Relaxed structures from a DFT study of vanadium on W's site beside an adatom of H in free-standing monolayer 2H-WS2

They can include metastable forms and reference structures, such as a clean host or a free molecule. Learned potentials proposed many of the starting structures, and made any amorphous part.

A slab (HS72VW35, charge -1, net moment 1 μB), relaxed in r2SCAN+rVV10:
109
Lattice="19.0199 0 0 -9.5099 16.4717 0 0 0 19" pbc="T T F"
S -0.004 1.841 7.382
S 3.172 1.83 7.38
S 6.346 1.828 7.39
S 9.517 1.829 7.404
S 12.687 1.827 7.421
S 15.848 1.811 7.44
S -1.59 4.57 7.411
S 1.583 4.589 7.384
S 4.757 4.58 7.39
S 7.93 4.577 7.401
S 11.1 4.575 7.413
S 14.268 4.568 7.422
S -3.172 7.318 7.412
S -0.003 7.324 7.402
S 3.17 7.327 7.397
S 6.343 7.326 7.404
S 9.513 7.324 7.413
S 12.681 7.32 7.417
S -4.757 10.064 7.412
S -1.586 10.065 7.406
S 1.587 10.069 7.404
S 4.758 10.071 7.41
S 7.927 10.072 7.421
S 11.091 10.07 7.422
S -6.346 12.808 7.411
S -3.168 12.806 7.402
S 0.004 12.81 7.404
S 3.178 12.815 7.416
S 6.351 12.823 7.436
S 9.493 12.818 7.44
S -7.917 15.547 7.382
S -4.744 15.547 7.384
S -1.579 15.552 7.397
S 1.592 15.555 7.41
S 4.771 15.559 7.436
S 7.956 15.573 7.513
V 0.081 0.046 8.872
W 4.756 2.745 8.945
W 1.585 2.756 8.937
W -6.33 16.465 8.937
W 15.834 -0.001 9.03
W 7.925 2.743 8.959
W 11.095 2.744 8.975
W 14.266 2.742 8.991
W 17.432 2.74 8.977
W -3.166 5.492 8.978
W 0.004 5.492 8.961
W 3.168 5.493 8.953
W 6.339 5.49 8.959
W 9.51 5.49 8.97
W 12.681 5.49 8.979
W -4.752 8.236 8.977
W -1.584 8.236 8.969
W 1.585 8.237 8.963
W 4.753 8.235 8.966
W 7.924 8.235 8.975
W 11.096 8.236 8.979
W -6.336 10.983 8.978
W -3.168 10.98 8.969
W 0 10.98 8.967
W 3.168 10.98 8.972
W 6.336 10.976 8.983
W 9.509 10.982 8.991
W -4.751 13.727 8.961
W -1.584 13.724 8.963
W 1.584 13.724 8.972
W 4.751 13.723 8.993
W 7.917 13.711 9.03
W 11.09 13.725 8.977
W -3.168 16.468 8.953
W -0.001 16.469 8.965
W 3.165 16.469 8.983
S 0.018 1.786 10.475
S 3.166 1.827 10.496
S 6.333 1.828 10.514
S 9.502 1.828 10.528
S 12.671 1.83 10.546
S -1.572 4.574 10.533
S 1.588 4.569 10.516
S 4.751 4.569 10.514
S 7.919 4.571 10.524
S 11.092 4.574 10.536
S 14.267 4.581 10.544
S -3.164 7.322 10.538
S 0.004 7.319 10.527
S 3.167 7.315 10.523
S 6.335 7.314 10.528
S 9.508 7.317 10.536
S 12.682 7.321 10.54
S -4.75 10.069 10.538
S -1.583 10.066 10.531
S 1.582 10.062 10.53
S 4.746 10.055 10.536
S 7.922 10.057 10.546
S 11.102 10.064 10.544
S -6.334 12.821 10.533
S -3.169 12.814 10.527
S -0.004 12.809 10.53
S 3.158 12.804 10.542
S -7.954 15.593 10.475
S -4.758 15.561 10.516
S -1.59 15.556 10.523
S 1.572 15.553 10.536
S 15.857 1.85 10.561
S 6.32 12.784 10.562
S 9.531 12.806 10.562
S 4.723 15.552 10.562
S 7.855 15.515 10.699
H 6.966 15.001 11.62

A slab (HS72VW35, charge -1, net moment 1 μB), relaxed in r2SCAN+rVV10:
109
Lattice="19.0199 0 0 -9.5099 16.4717 0 0 0 19" pbc="T T F"
S 3.17 1.829 7.746
S 1.583 4.59 7.75
S -4.743 15.546 7.75
S -0.007 1.849 7.753
S 6.346 1.828 7.753
S 9.518 1.829 7.768
S 12.689 1.827 7.791
S 15.845 1.804 7.818
S -1.594 4.57 7.78
S 4.757 4.58 7.753
S 7.93 4.577 7.764
S 11.1 4.574 7.778
S 14.267 4.567 7.79
S -3.172 7.319 7.778
S -0.003 7.324 7.767
S 3.17 7.329 7.761
S 6.343 7.327 7.768
S 9.512 7.325 7.778
S 12.681 7.32 7.782
S -4.757 10.064 7.778
S -1.585 10.065 7.771
S 1.588 10.071 7.77
S 4.759 10.074 7.778
S 7.927 10.074 7.791
S 11.09 10.071 7.79
S -6.348 12.805 7.78
S -3.168 12.805 7.767
S 0.007 12.81 7.77
S 3.185 12.819 7.791
S 6.355 12.829 7.817
S 9.486 12.819 7.818
S -7.911 15.539 7.753
S -1.577 15.551 7.761
S 1.595 15.554 7.778
S 4.778 15.559 7.816
S 7.959 15.575 7.913
V 0.095 0.054 9.236
W 4.756 2.745 9.309
W 7.925 2.743 9.322
W 11.093 2.744 9.34
W 1.587 2.76 9.304
W -3.168 5.494 9.346
W 0.003 5.494 9.327
W 3.169 5.495 9.317
W 6.339 5.49 9.322
W 9.51 5.49 9.334
W 12.68 5.49 9.344
W -4.752 8.236 9.342
W -1.584 8.237 9.334
W 1.585 8.238 9.328
W 4.753 8.235 9.33
W 7.924 8.234 9.341
W 11.096 8.235 9.344
W -6.335 10.98 9.346
W -3.168 10.98 9.334
W 0.001 10.981 9.332
W 3.168 10.979 9.341
W -4.75 13.726 9.327
W -1.583 13.724 9.328
W 1.583 13.724 9.341
W -6.326 16.465 9.304
W -3.166 16.468 9.317
W -0.001 16.469 9.33
W 15.828 0.008 9.42
W 14.263 2.745 9.364
W 17.425 2.745 9.351
W 6.335 10.975 9.355
W 9.509 10.979 9.364
W 4.755 13.725 9.374
W 7.922 13.702 9.42
W 11.091 13.716 9.351
W 3.163 16.469 9.355
S 0.016 1.81 10.85
S -7.934 15.58 10.85
S 3.169 1.829 10.862
S 6.334 1.829 10.877
S 9.5 1.828 10.892
S 12.666 1.833 10.915
S 15.849 1.858 10.941
S -1.575 4.582 10.902
S 1.59 4.574 10.882
S 4.752 4.57 10.877
S 7.919 4.571 10.887
S 11.09 4.575 10.901
S 14.264 4.585 10.912
S -3.165 7.325 10.904
S 0.004 7.321 10.892
S 3.168 7.316 10.887
S 6.334 7.312 10.892
S 9.508 7.315 10.901
S 12.682 7.321 10.905
S -4.747 10.067 10.904
S -1.583 10.067 10.896
S 1.581 10.061 10.896
S 4.744 10.051 10.904
S 7.921 10.051 10.915
S 11.104 10.059 10.912
S -6.328 12.815 10.902
S -3.167 12.813 10.892
S -0.006 12.809 10.896
S 3.155 12.802 10.914
S 6.313 12.767 10.946
S 9.534 12.795 10.942
S -4.753 15.561 10.881
S -1.59 15.556 10.887
S 1.568 15.553 10.904
S 4.704 15.554 10.946
S 7.675 15.411 11.204
H 8.858 16.095 11.254

A slab (HS72VW35, charge -1, net moment 1 μB), relaxed in HSE06:
109
Lattice="18.9535 0 0 -9.4768 16.4142 0 0 0 19" pbc="T T F"
S -0.007 1.845 7.381
S 3.161 1.825 7.382
S 6.325 1.822 7.393
S 9.484 1.824 7.407
S 12.643 1.823 7.426
S 15.79 1.806 7.447
S -1.587 4.556 7.418
S 1.577 4.576 7.387
S 4.741 4.566 7.393
S 7.902 4.562 7.405
S 11.061 4.56 7.418
S 14.217 4.555 7.428
S -3.161 7.294 7.419
S -0.004 7.299 7.407
S 3.159 7.303 7.4
S 6.322 7.301 7.408
S 9.48 7.299 7.418
S 12.637 7.296 7.423
S -4.741 10.029 7.419
S -1.58 10.03 7.411
S 1.581 10.035 7.407
S 4.743 10.037 7.413
S 7.901 10.037 7.426
S 11.053 10.035 7.429
S -6.324 12.762 7.418
S -3.157 12.761 7.407
S 0.005 12.766 7.407
S 3.169 12.772 7.418
S 6.333 12.78 7.441
S 9.46 12.77 7.447
S -7.883 15.485 7.382
S -4.725 15.491 7.387
S -1.572 15.498 7.4
S 1.588 15.502 7.413
S 4.758 15.508 7.441
S 7.935 15.524 7.523
V 0.095 0.055 8.86
W 1.58 2.749 8.934
W 4.74 2.736 8.943
W -6.306 16.408 8.934
W 12.63 -0.001 8.982
W 15.778 0.004 9.033
W 7.897 2.734 8.958
W 11.055 2.735 8.974
W 14.214 2.735 8.993
W 17.365 2.734 8.979
W -3.156 5.474 8.98
W 0.004 5.474 8.962
W 3.158 5.475 8.952
W 6.317 5.471 8.958
W 9.477 5.471 8.97
W 12.636 5.472 8.98
W -4.736 8.208 8.979
W -1.578 8.209 8.97
W 1.579 8.209 8.962
W 4.737 8.207 8.964
W 7.897 8.206 8.975
W 11.057 8.207 8.98
W -6.313 10.944 8.98
W -3.157 10.943 8.97
W 0.001 10.943 8.966
W 3.158 10.943 8.97
W 6.315 10.938 8.982
W 9.476 10.941 8.993
W -4.734 13.68 8.962
W -1.577 13.677 8.962
W 1.579 13.677 8.97
W 4.736 13.677 8.991
W 7.893 13.661 9.033
W 11.05 13.671 8.979
W -3.156 16.411 8.952
W -0.001 16.412 8.964
S 0.02 1.779 10.466
S 3.155 1.821 10.487
S 6.311 1.823 10.507
S 9.468 1.822 10.522
S 12.625 1.825 10.542
S -1.567 4.561 10.53
S 1.584 4.553 10.51
S 4.734 4.553 10.507
S 7.891 4.555 10.519
S 11.052 4.559 10.532
S 14.216 4.567 10.541
S -3.153 7.299 10.535
S 0.005 7.295 10.522
S 3.157 7.291 10.517
S 6.312 7.288 10.522
S 9.474 7.291 10.532
S 12.637 7.296 10.537
S -4.732 10.034 10.535
S -1.576 10.033 10.527
S 1.577 10.028 10.523
S 4.729 10.021 10.529
S 7.893 10.02 10.542
S 11.063 10.027 10.541
S -6.31 12.776 10.53
S -3.157 12.771 10.522
S -0.003 12.766 10.523
S 3.148 12.76 10.535
S -7.926 15.542 10.466
S -4.742 15.509 10.51
S -1.584 15.502 10.517
S 1.566 15.499 10.529
S 15.799 1.848 10.559
S 6.298 12.738 10.555
S 9.5 12.758 10.56
S 4.703 15.499 10.556
S 7.822 15.458 10.707
H 6.942 14.95 11.619

A slab (HS72VW35, charge -2), relaxed in r2SCAN+rVV10:
109
Lattice="19.0199 0 0 -9.5099 16.4717 0 0 0 19" pbc="T T F"
S 0.005 1.817 7.371
S 3.174 1.832 7.368
S 6.346 1.828 7.381
S 9.518 1.827 7.396
S 12.69 1.821 7.41
S 15.852 1.806 7.425
S -1.587 4.565 7.393
S 1.583 4.582 7.373
S 4.757 4.58 7.381
S 7.929 4.577 7.391
S 11.102 4.573 7.402
S 14.272 4.562 7.41
S -3.171 7.318 7.398
S -0.002 7.322 7.389
S 3.17 7.326 7.388
S 6.342 7.327 7.395
S 9.512 7.326 7.401
S 12.681 7.32 7.403
S -4.756 10.065 7.397
S -1.585 10.065 7.394
S 1.588 10.07 7.397
S 4.758 10.073 7.4
S 7.923 10.078 7.409
S 11.088 10.077 7.409
S -6.349 12.814 7.392
S -3.168 12.807 7.389
S 0.006 12.811 7.397
S 3.179 12.816 7.41
S 6.351 12.834 7.429
S 9.491 12.824 7.423
S -7.934 15.566 7.37
S -4.75 15.55 7.372
S -1.58 15.553 7.388
S 1.594 15.555 7.401
S 4.781 15.554 7.429
S 7.937 15.563 7.466
V 0.03 0.018 8.85
W 1.584 2.747 8.925
W 4.756 2.745 8.935
W 7.925 2.743 8.95
W 0.002 5.489 8.947
W 3.167 5.49 8.944
W 6.339 5.491 8.949
W -4.755 13.728 8.946
W -6.339 16.468 8.924
W -3.171 16.467 8.943
W -1.565 2.73 8.953
W 11.098 2.741 8.964
W 14.269 2.735 8.978
W -3.162 5.49 8.963
W 9.511 5.49 8.958
W 12.685 5.489 8.965
W -4.751 8.237 8.962
W -1.584 8.235 8.956
W 1.584 8.235 8.953
W 4.751 8.236 8.956
W 7.924 8.239 8.962
W 11.097 8.239 8.964
W -6.335 10.987 8.961
W -3.169 10.981 8.956
W -0.001 10.98 8.957
W 3.17 10.98 8.965
W 6.333 10.985 8.971
W 9.504 10.988 8.976
W -7.928 13.749 8.951
W -1.586 13.724 8.953
W 1.585 13.726 8.966
W 4.752 13.724 8.992
W 7.91 13.743 9.029
W 6.347 16.448 9.03
W -0.001 16.467 8.957
W 3.171 16.463 8.972
S 0.014 1.753 10.457
S 3.165 1.826 10.484
S 6.333 1.828 10.504
S 9.505 1.827 10.517
S 12.676 1.825 10.535
S 15.866 1.847 10.545
S -1.569 4.562 10.514
S 1.583 4.562 10.505
S 4.751 4.569 10.504
S 7.92 4.572 10.514
S 11.095 4.574 10.523
S 14.273 4.576 10.528
S -3.164 7.321 10.524
S 0.002 7.314 10.514
S 3.166 7.313 10.513
S 6.336 7.316 10.516
S 9.51 7.321 10.523
S 12.683 7.322 10.524
S -4.751 10.07 10.524
S -1.586 10.065 10.519
S 1.581 10.06 10.52
S 4.749 10.057 10.53
S 7.92 10.064 10.533
S 11.1 10.071 10.526
S -6.343 12.831 10.513
S -3.174 12.815 10.513
S -0.006 12.809 10.52
S 3.156 12.802 10.538
S 9.534 12.815 10.544
S -7.985 15.605 10.456
S -4.767 15.56 10.504
S -1.593 15.555 10.514
S 1.574 15.554 10.531
S 6.322 12.802 10.566
S 4.739 15.544 10.567
S 7.815 15.491 10.726
H 6.834 14.923 11.632

A slab (HS72VW35, charge -2), relaxed in r2SCAN+rVV10:
109
Lattice="19.0199 0 0 -9.5099 16.4717 0 0 0 19" pbc="T T F"
S 4.724 15.543 7.343
S 3.16 1.823 7.419
S 6.332 1.828 7.405
S 9.502 1.83 7.39
S 12.674 1.833 7.377
S 15.855 1.843 7.358
S -1.575 4.56 7.404
S 1.578 4.559 7.418
S 4.748 4.575 7.412
S 7.92 4.579 7.403
S 11.091 4.582 7.393
S 14.267 4.583 7.385
S -3.166 7.319 7.401
S 0.002 7.314 7.409
S 3.17 7.319 7.413
S 6.339 7.328 7.413
S 9.508 7.331 7.41
S 12.68 7.326 7.402
S -4.757 10.069 7.408
S -1.585 10.062 7.404
S 1.585 10.06 7.406
S 4.764 10.078 7.418
S 7.927 10.082 7.424
S 11.093 10.077 7.416
S -6.349 12.819 7.42
S -3.175 12.808 7.406
S -0.003 12.804 7.396
S 3.175 12.805 7.399
S 6.367 12.831 7.435
S 1.572 15.55 7.381
S -4.763 15.552 7.408
S -1.592 15.552 7.397
S 0.005 1.761 7.466
S 9.497 12.838 7.454
S -7.972 15.573 7.475
S 7.99 15.562 7.471
W 11.092 2.745 8.946
W 14.268 2.745 8.932
W 3.165 16.465 8.932
W 6.304 16.456 8.856
W 1.582 2.733 8.988
W 4.752 2.743 8.973
W 7.923 2.744 8.96
W 17.427 2.724 8.962
W -3.167 5.485 8.957
W -0.004 5.486 8.973
W 3.164 5.488 8.975
W 6.337 5.492 8.97
W 9.51 5.493 8.962
W 12.683 5.488 8.956
W -4.751 8.233 8.965
W -1.584 8.232 8.967
W 1.582 8.235 8.972
W 4.753 8.241 8.975
W 7.925 8.243 8.976
W 11.1 8.238 8.971
W -6.336 10.983 8.978
W -3.167 10.977 8.967
W -0.001 10.978 8.965
W 3.165 10.981 8.969
W 6.344 10.992 8.988
W 9.515 10.983 8.987
W -7.916 13.728 9.005
W -4.752 13.725 8.975
W -1.583 13.723 8.961
W 1.582 13.724 8.952
W 4.75 13.756 8.952
V 9.509 16.444 9.049
W -6.333 16.467 8.981
W -3.169 16.466 8.965
W -0.001 16.469 8.952
W 7.944 13.766 9.052
S -0.009 1.804 10.529
S 3.174 1.826 10.543
S 6.344 1.827 10.526
S 9.515 1.828 10.514
S 12.685 1.826 10.493
S 15.843 1.77 10.481
S -1.593 4.556 10.524
S 1.578 4.572 10.54
S 4.754 4.574 10.534
S 7.928 4.573 10.525
S 11.098 4.569 10.516
S 14.269 4.559 10.513
S -3.169 7.311 10.525
S -0.004 7.318 10.535
S 3.167 7.321 10.535
S 6.339 7.322 10.534
S 9.513 7.319 10.529
S 12.685 7.313 10.525
S -4.748 10.06 10.532
S -1.583 10.063 10.529
S 1.58 10.067 10.533
S 4.749 10.072 10.537
S 7.927 10.068 10.547
S 11.105 10.06 10.543
S -3.162 12.808 10.529
S 0.004 12.812 10.522
S 3.172 12.826 10.516
S -7.919 15.569 10.541
S -4.744 15.553 10.54
S -1.578 15.554 10.522
S 1.592 15.558 10.511
S 4.778 15.58 10.499
S -6.323 12.807 10.552
S 6.314 12.822 10.555
S 9.53 12.804 10.575
S 8.092 15.489 10.758
H 9.079 14.952 11.657

A slab (HS72VW35, charge -2, net moment 2 μB), relaxed in r2SCAN+rVV10:
109
Lattice="19.0199 0 0 -9.5099 16.4717 0 0 0 19" pbc="T T F"
S -0.002 1.841 7.393
S 3.171 1.831 7.389
S 6.347 1.829 7.4
S 9.517 1.832 7.413
S 12.687 1.828 7.431
S 15.85 1.814 7.446
S -1.589 4.572 7.42
S 1.584 4.589 7.393
S 4.757 4.582 7.4
S 7.929 4.578 7.41
S 11.102 4.576 7.422
S 14.268 4.57 7.43
S -3.17 7.319 7.422
S -0.002 7.325 7.41
S 3.171 7.327 7.407
S 6.345 7.327 7.413
S 9.514 7.326 7.422
S 12.682 7.322 7.425
S -4.756 10.067 7.422
S -1.586 10.065 7.415
S 1.588 10.07 7.414
S 4.758 10.073 7.418
S 7.927 10.074 7.43
S 11.092 10.072 7.43
S -6.345 12.809 7.42
S -3.167 12.807 7.41
S 0.005 12.812 7.414
S 3.179 12.816 7.425
S 6.353 12.824 7.444
S 9.495 12.82 7.446
S -7.915 15.549 7.392
S -4.743 15.549 7.393
S -1.578 15.553 7.407
S 1.592 15.556 7.418
S 4.772 15.561 7.444
S 7.953 15.573 7.517
V 0.076 0.042 8.882
W 1.588 2.757 8.944
W -6.327 16.469 8.944
W 9.511 0 8.972
W 15.835 0.004 9.033
W 4.755 2.745 8.953
W 7.926 2.745 8.966
W 11.095 2.745 8.981
W 14.269 2.744 8.997
W 17.431 2.742 8.982
W -3.166 5.491 8.985
W 0.005 5.494 8.968
W 3.168 5.492 8.961
W 6.34 5.492 8.966
W 9.51 5.49 8.977
W 12.683 5.493 8.985
W -4.752 8.237 8.983
W -1.582 8.238 8.976
W 1.584 8.238 8.97
W 4.755 8.237 8.972
W 7.925 8.237 8.981
W 11.099 8.237 8.985
W -6.336 10.984 8.984
W -3.167 10.983 8.976
W 0 10.98 8.974
W 3.171 10.982 8.979
W 6.335 10.977 8.989
W 9.51 10.986 8.997
W -4.75 13.729 8.968
W -1.583 13.725 8.97
W 1.586 13.727 8.979
W 4.753 13.726 9
W 7.921 13.713 9.033
W 11.092 13.725 8.982
W -3.169 16.468 8.96
W 3.164 16.468 8.989
S 0.017 1.791 10.482
S 3.167 1.828 10.502
S 6.335 1.829 10.518
S 9.503 1.83 10.532
S 12.672 1.83 10.549
S -1.572 4.575 10.537
S 1.589 4.569 10.522
S 4.752 4.571 10.518
S 7.919 4.572 10.529
S 11.093 4.576 10.54
S 14.267 4.582 10.548
S -3.163 7.323 10.542
S 0.005 7.32 10.532
S 3.168 7.315 10.527
S 6.337 7.315 10.533
S 9.509 7.319 10.54
S 12.683 7.322 10.544
S -4.749 10.071 10.542
S -1.583 10.067 10.536
S 1.584 10.063 10.534
S 4.747 10.057 10.54
S 7.922 10.059 10.549
S 11.102 10.065 10.547
S -6.333 12.822 10.537
S -3.168 12.816 10.532
S -0.003 12.811 10.534
S 3.159 12.805 10.546
S -7.948 15.591 10.483
S -4.758 15.562 10.522
S -1.59 15.557 10.527
S 1.573 15.555 10.541
S 15.858 1.851 10.566
S 6.324 12.788 10.566
S 9.533 12.809 10.565
S 4.726 15.554 10.566
S 7.858 15.519 10.697
H 6.957 14.998 11.611

A slab (HS72VW35, charge -2, net moment 2 μB), relaxed in r2SCAN+rVV10:
109
Lattice="19.0199 0 0 -9.5099 16.4717 0 0 0 19" pbc="T T F"
S 15.848 1.829 7.747
S 3.172 1.802 7.821
S 6.33 1.826 7.795
S 9.5 1.829 7.772
S 12.672 1.827 7.756
S 0.004 1.852 7.751
S -1.585 4.591 7.751
S 1.593 4.569 7.782
S 4.751 4.567 7.792
S 7.917 4.574 7.781
S 11.089 4.577 7.767
S 14.262 4.581 7.756
S -3.171 7.328 7.765
S 0.002 7.324 7.769
S 3.17 7.318 7.781
S 6.338 7.32 7.784
S 9.506 7.325 7.781
S 12.674 7.327 7.771
S -4.76 10.075 7.782
S -1.59 10.071 7.774
S 1.584 10.065 7.773
S 4.756 10.065 7.781
S 7.929 10.071 7.792
S 11.092 10.074 7.795
S -6.356 12.828 7.822
S -3.186 12.819 7.797
S -0.009 12.811 7.774
S 3.166 12.805 7.769
S 6.348 12.805 7.783
S 9.534 12.82 7.821
S 4.74 15.546 7.751
S 7.906 15.539 7.752
S -4.779 15.56 7.822
S -1.597 15.553 7.782
S 1.576 15.551 7.765
S -7.955 15.572 7.919
V 18.924 0.054 9.231
W 1.593 2.744 9.349
W 7.925 2.744 9.342
W 11.093 2.743 9.323
W 14.263 2.744 9.31
W -1.592 2.761 9.302
W -3.169 5.493 9.318
W -0.005 5.493 9.327
W 3.167 5.493 9.346
W 6.337 5.491 9.345
W 9.51 5.489 9.335
W 12.679 5.49 9.323
W -4.756 8.235 9.331
W -1.585 8.237 9.328
W 1.581 8.237 9.335
W 4.752 8.235 9.342
W 7.921 8.235 9.345
W 11.094 8.234 9.342
W -3.171 10.98 9.343
W 0 10.979 9.334
W 3.166 10.981 9.335
W 6.335 10.98 9.346
W -1.586 13.725 9.343
W 1.583 13.723 9.329
W 4.748 13.726 9.327
W 7.928 13.717 9.349
W -0.002 16.47 9.332
W 3.167 16.467 9.318
W 6.321 16.467 9.302
W 3.19 0.007 9.423
W 4.753 2.744 9.365
W -6.334 10.975 9.357
W 9.508 10.98 9.365
W -4.756 13.725 9.378
W 11.097 13.702 9.423
W -3.163 16.468 9.357
S -0.018 1.812 10.848
S 7.93 15.578 10.848
S 6.352 1.833 10.914
S 9.518 1.829 10.891
S 12.684 1.828 10.875
S 15.849 1.829 10.859
S 3.168 1.858 10.94
S -1.591 4.572 10.88
S 1.574 4.581 10.899
S 4.754 4.586 10.911
S 7.928 4.575 10.899
S 11.1 4.57 10.886
S 14.267 4.571 10.875
S -3.168 7.314 10.885
S -0.005 7.32 10.89
S 3.162 7.324 10.901
S 6.337 7.321 10.904
S 9.51 7.316 10.899
S 12.683 7.311 10.891
S -4.746 10.051 10.904
S -1.582 10.06 10.895
S 1.583 10.065 10.895
S 4.746 10.068 10.902
S 7.914 10.059 10.911
S 11.097 10.052 10.914
S -6.315 12.766 10.948
S -3.155 12.801 10.914
S 0.005 12.809 10.895
S 3.166 12.813 10.891
S 6.328 12.816 10.899
S 9.483 12.796 10.941
S -4.705 15.555 10.947
S -1.569 15.553 10.904
S 1.59 15.555 10.885
S 4.753 15.561 10.88
S -7.675 15.41 11.208
H -8.858 16.094 11.253

A slab (HS72VW35, charge -2), relaxed in HSE06:
109
Lattice="18.9535 0 0 -9.4768 16.4142 0 0 0 19" pbc="T T F"
S 0.004 1.828 7.369
S 3.168 1.828 7.374
S 6.33 1.823 7.393
S 9.49 1.823 7.411
S 12.65 1.817 7.429
S 15.797 1.793 7.445
S 14.224 4.548 7.426
S -1.58 4.551 7.406
S 1.581 4.572 7.381
S 4.745 4.569 7.392
S 7.907 4.564 7.406
S 11.066 4.559 7.419
S -3.157 7.293 7.414
S 0 7.3 7.403
S 3.162 7.304 7.402
S 6.324 7.305 7.411
S 9.482 7.303 7.419
S 12.64 7.296 7.42
S -4.738 10.032 7.414
S -1.577 10.032 7.409
S 1.584 10.037 7.411
S 4.744 10.041 7.418
S 7.9 10.045 7.428
S 11.051 10.043 7.426
S -6.324 12.769 7.406
S -3.153 12.763 7.403
S 0.008 12.767 7.411
S 3.171 12.773 7.427
S 6.332 12.788 7.449
S 9.453 12.782 7.444
S -7.89 15.502 7.37
S -4.725 15.496 7.381
S -1.569 15.5 7.402
S 1.592 15.501 7.418
S 4.765 15.502 7.45
S 7.911 15.509 7.49
V 0.053 0.029 8.827
W 1.582 2.741 8.923
W 4.744 2.738 8.939
W -6.311 16.412 8.923
W -1.56 2.723 8.958
W 7.902 2.735 8.959
W 11.062 2.734 8.976
W 14.223 2.728 8.991
W -3.148 5.471 8.973
W 0.006 5.472 8.953
W 3.158 5.474 8.95
W 6.32 5.474 8.959
W 9.482 5.473 8.97
W 12.643 5.471 8.977
W -4.732 8.21 8.974
W -1.576 8.208 8.966
W 1.581 8.208 8.962
W 4.738 8.209 8.967
W 7.899 8.212 8.976
W 11.061 8.212 8.977
W -3.155 10.944 8.966
W 0.002 10.943 8.968
W 3.159 10.943 8.977
W 6.314 10.945 8.986
W -6.312 10.951 8.973
W 9.475 10.951 8.991
W -7.898 13.699 8.958
W -4.734 13.682 8.953
W -1.577 13.678 8.962
W 1.58 13.677 8.977
W 4.735 13.676 9.004
W 7.881 13.689 9.047
W -3.156 16.411 8.95
W 0.002 16.411 8.967
W 3.16 16.409 8.987
W 6.319 16.393 9.048
S 0.02 1.739 10.449
S -7.959 15.56 10.448
S 3.155 1.82 10.479
S 6.312 1.823 10.505
S 9.473 1.823 10.523
S 12.635 1.823 10.543
S -1.558 4.546 10.516
S 1.581 4.545 10.504
S 4.736 4.554 10.505
S 7.895 4.558 10.518
S 11.059 4.56 10.531
S 14.226 4.563 10.535
S -3.149 7.296 10.529
S 0.005 7.289 10.518
S 3.157 7.288 10.517
S 6.316 7.292 10.523
S 9.48 7.296 10.53
S 12.642 7.298 10.532
S -4.732 10.038 10.529
S -1.577 10.031 10.524
S 1.576 10.026 10.526
S 4.732 10.022 10.535
S 7.897 10.029 10.543
S 11.066 10.037 10.535
S -6.318 12.791 10.516
S -3.161 12.773 10.518
S -0.005 12.765 10.526
S 3.146 12.758 10.545
S -4.75 15.51 10.504
S -1.586 15.503 10.517
S 1.569 15.5 10.536
S 15.816 1.845 10.552
S 6.299 12.747 10.57
S 9.507 12.773 10.552
S 4.713 15.494 10.57
S 7.788 15.438 10.754
H 6.826 14.882 11.631

A slab (HS72VW35), relaxed in r2SCAN+rVV10:
109
Lattice="19.0199 0 0 -9.5099 16.4717 0 0 0 19" pbc="T T F"
S 0.032 1.811 7.948
S 3.175 1.828 7.938
S 6.341 1.828 7.939
S 9.509 1.829 7.938
S 12.675 1.83 7.937
S 15.827 1.843 7.921
S -1.579 4.573 7.934
S 1.588 4.577 7.937
S 4.756 4.575 7.939
S 7.925 4.575 7.939
S 11.094 4.576 7.938
S 14.263 4.58 7.938
S -3.168 7.319 7.939
S 0.002 7.32 7.939
S 3.172 7.321 7.938
S 6.341 7.32 7.939
S 9.51 7.321 7.939
S 12.68 7.323 7.938
S -4.755 10.067 7.939
S -1.584 10.065 7.938
S 1.586 10.065 7.939
S 4.756 10.064 7.938
S 7.926 10.065 7.939
S 11.097 10.066 7.939
S -6.341 12.815 7.939
S -3.17 12.811 7.939
S 0.001 12.81 7.938
S 3.172 12.81 7.938
S 6.341 12.807 7.936
S 9.515 12.808 7.938
S 7.958 15.54 7.948
S -4.76 15.555 7.938
S -1.586 15.556 7.939
S 1.588 15.556 7.938
S 4.76 15.553 7.933
S -7.956 15.575 7.965
W 3.167 0 9.502
W 9.511 -0.001 9.501
W 12.685 -0.001 9.5
H 17.449 0.906 9.5
W 1.599 2.75 9.501
W 4.758 2.744 9.502
W 7.925 2.744 9.501
W 11.093 2.745 9.501
W -1.576 2.755 9.501
W 14.253 2.752 9.5
W -3.167 5.487 9.501
W 0.002 5.488 9.501
W 3.171 5.492 9.502
W 6.34 5.49 9.502
W 9.51 5.49 9.502
W 12.679 5.493 9.501
W -4.754 8.235 9.501
W -1.583 8.235 9.501
W 1.587 8.235 9.502
W 4.756 8.235 9.502
W 7.925 8.235 9.502
W 11.095 8.236 9.502
W -6.339 10.983 9.502
W -3.169 10.98 9.501
W 0.001 10.98 9.501
W 3.172 10.98 9.501
W 6.339 10.979 9.501
W 9.512 10.979 9.502
W -7.927 13.73 9.502
W -4.755 13.727 9.502
W -1.584 13.725 9.501
W 1.587 13.725 9.5
W 4.759 13.726 9.5
W 7.929 13.712 9.502
V -9.491 16.461 9.501
W -3.171 16.47 9.501
W 6.335 16.459 9.5
S -7.957 15.575 11.039
S 0.031 1.81 11.054
S 3.175 1.828 11.065
S 6.341 1.828 11.064
S 9.509 1.829 11.064
S 12.675 1.829 11.063
S 15.828 1.843 11.079
S -1.58 4.573 11.068
S 1.588 4.577 11.066
S 4.756 4.575 11.065
S 7.925 4.575 11.064
S 11.094 4.576 11.064
S 14.263 4.58 11.064
S -3.168 7.318 11.063
S 0.002 7.32 11.064
S 3.171 7.321 11.065
S 6.341 7.32 11.065
S 9.51 7.321 11.065
S 12.68 7.322 11.064
S -4.754 10.066 11.064
S -1.584 10.065 11.064
S 1.586 10.065 11.064
S 4.755 10.065 11.065
S 7.925 10.065 11.065
S 11.097 10.066 11.065
S -6.341 12.816 11.065
S -3.169 12.811 11.064
S 0.002 12.811 11.063
S 3.172 12.811 11.063
S 6.34 12.808 11.065
S 9.514 12.808 11.066
S 7.958 15.54 11.053
S -4.759 15.556 11.065
S -1.585 15.556 11.063
S 1.588 15.556 11.062
S 4.76 15.553 11.067
